Relaxed crystal structures

Bi2SiTe4 (R-3m), relaxed in r2SCAN+rVV10:
{"group": "R-3m", "cell": {"a": 4.295, "c": 41.863}, "sites": [["Bi", "6c", 0, 0, 0.4217], ["Si", "3a", 0, 0, 0], ["Te", "6c", 0, 0, 0.1306], ["Te", "6c", 0, 0, 0.2958]]}

HgAu2SiTe4 (I-42m), relaxed in r2SCAN+rVV10:
{"group": "I-42m", "cell": {"a": 6.316, "c": 12.195}, "sites": [["Au", "4d", 0, 0.5, 0.25], ["Hg", "2a", 0, 0, 0], ["Si", "2b", 0, 0, 0.5], ["Te", "8i", 0.2714, 0.2714, 0.1257]]}

Cu2HgSiTe4 (P-42m), relaxed in r2SCAN+rVV10:
{"group": "P-42m", "cell": {"a": 6.083, "c": 5.979}, "sites": [["Hg", "1a", 0, 0, 0], ["Si", "1d", 0.5, 0.5, 0], ["Cu", "2f", 0.5, 0, 0.5], ["Te", "4n", 0.265, 0.265, 0.2668]]}

Ag2HgSiTe4 (P-42m), relaxed in r2SCAN+rVV10:
{"group": "P-42m", "cell": {"a": 6.23, "c": 6.403}, "sites": [["Hg", "1a", 0, 0, 0], ["Si", "1d", 0.5, 0.5, 0], ["Ag", "2f", 0.5, 0, 0.5], ["Te", "4n", 0.2698, 0.2698, 0.2405]]}

TlBiSiTe4 (I222), relaxed in r2SCAN:
{"group": "I222", "cell": {"a": 7.33, "b": 8.684, "c": 8.33}, "sites": [["Tl", "2b", 0.5, 0, 0], ["Bi", "2d", 0, 0.5, 0], ["Si", "2c", 0, 0, 0.5], ["Te", "8k", 0.1995, 0.1647, 0.3207]]}
